Relaxed surfaces of AgAlO2 (Pna21)

Miller indices refer to the conventional cell with roughly a = 5.5 Å, b = 7.0 Å, c = 5.4 Å. A slab's termination, or an adsorbate's site, needn't be the most stable one. Unless it was free, the lattice is the bulk crystal's, which may come from another functional.

A (100) slab with N2 added as an adsorbate (Ag16Al16N2O32), relaxed in r2SCAN with the first 32 atoms held:
66
Lattice="5.4178 6.9693 0 -5.4178 6.9693 0 0 0 23.8025" pbc="T T F"
O -0.367 5.861 5.949
O -0.367 12.83 5.949
Ag -2.581 6.123 6.299
Ag 2.837 6.123 6.299
Ag -0.194 0.931 6.356
O -0.929 3.019 6.371
Ag -0.194 7.9 6.356
O -0.929 9.988 6.371
O 1.743 4.059 6.631
O 1.743 11.028 6.631
Al -2.577 9.747 6.726
Al 2.841 9.747 6.726
Al 0.031 4.448 6.832
Al 0.031 11.417 6.832
O -3.099 8.251 7.347
O 2.318 8.251 7.347
O -0.332 4.617 8.582
O -0.332 11.586 8.582
Al -2.71 7.759 9.008
Al 2.708 7.759 9.008
Ag -2.673 4.342 9.21
Ag 2.744 4.342 9.21
O -1.004 7.399 9.16
O 4.414 7.399 9.16
Ag -0.034 2.483 9.423
Ag -0.034 9.452 9.423
O -3.696 6.385 9.451
O 1.722 6.385 9.451
Al 0.002 6.033 9.583
Al 0.002 13.002 9.583
O -3.076 9.16 10.022
O 2.341 9.16 10.022
O -0.359 5.674 11.269
O -0.375 12.626 11.283
Al -2.715 9.524 11.724
Al 2.722 9.528 11.712
Ag 2.713 5.965 11.811
O -0.984 9.857 11.802
O -0.989 2.923 11.895
Ag -2.756 6.007 11.897
Ag -0.01 7.808 12.046
Ag 0.044 0.87 12.147
O 1.726 10.904 12.108
O 1.705 3.919 12.195
Al -0.005 4.305 12.333
Al 0.012 11.214 12.268
O 2.299 8.123 12.702
O -3.007 8.122 12.752
O -0.431 4.945 13.93
O -0.292 11.519 13.988
O 4.464 7.259 14.393
Al 2.83 7.857 14.382
Al -2.779 7.978 14.522
Al 0.06 6.434 14.581
Al 0.159 13.006 14.697
O -1.028 7.723 14.829
Ag -2.761 4.41 14.899
Ag 2.281 4.401 14.911
O -3.608 6.441 14.933
Ag 0.452 9.533 14.902
O 1.716 6.603 14.98
Ag -0.213 2.573 15.304
O 2.878 9.327 15.306
O -3.461 9.325 15.355
N -0.328 12.611 16.757
N -0.575 12.532 17.818

A (100) slab with N2 added as an adsorbate (Ag16Al16N2O32), relaxed in HSE06+D4 with the first 32 atoms held:
66
Lattice="5.4178 6.9693 0 -5.4178 6.9693 0 0 0 23.8025" pbc="T T F"
O -0.367 5.861 5.949
O -0.367 12.83 5.949
Ag -2.581 6.123 6.299
Ag 2.837 6.123 6.299
Ag -0.194 0.931 6.356
O -0.929 3.019 6.371
Ag -0.194 7.9 6.356
O -0.929 9.988 6.371
O 1.743 4.059 6.631
O 1.743 11.028 6.631
Al -2.577 9.747 6.726
Al 2.841 9.747 6.726
Al 0.031 4.448 6.832
Al 0.031 11.417 6.832
O -3.099 8.251 7.347
O 2.318 8.251 7.347
O -0.332 4.617 8.582
O -0.332 11.586 8.582
Al -2.71 7.759 9.008
Al 2.708 7.759 9.008
Ag -2.673 4.342 9.21
Ag 2.744 4.342 9.21
O -1.004 7.399 9.16
O 4.414 7.399 9.16
Ag -0.034 2.483 9.423
Ag -0.034 9.452 9.423
O -3.696 6.385 9.451
O 1.722 6.385 9.451
Al 0.002 6.033 9.583
Al 0.002 13.002 9.583
O -3.076 9.16 10.022
O 2.341 9.16 10.022
O -0.349 5.68 11.268
O -0.361 12.626 11.281
Al -2.7 9.522 11.708
Al 2.733 9.527 11.699
Ag -2.728 5.99 11.836
Ag 2.736 5.96 11.78
O -0.977 9.861 11.78
O -0.98 2.928 11.864
Ag 0.023 7.825 12.023
Ag 0.078 0.89 12.136
O 1.734 10.895 12.098
O 1.718 3.916 12.161
Al 0.024 11.207 12.249
Al 0.012 4.297 12.304
O -2.991 8.106 12.704
O 2.318 8.109 12.661
O -0.393 4.908 13.91
O -0.282 11.505 13.968
O 4.474 7.251 14.35
Al 2.84 7.843 14.337
Al 0.086 6.403 14.541
Al -2.76 7.96 14.467
Al 0.179 13.007 14.63
Ag -2.708 4.409 14.813
Ag 2.395 4.372 14.79
O -1.007 7.688 14.75
O -3.595 6.431 14.865
O 1.737 6.579 14.917
Ag 0.47 9.508 14.892
Ag -0.196 2.53 15.273
O -3.44 9.308 15.287
O 2.845 9.31 15.252
N -0.311 12.632 16.729
N -0.567 12.541 17.781
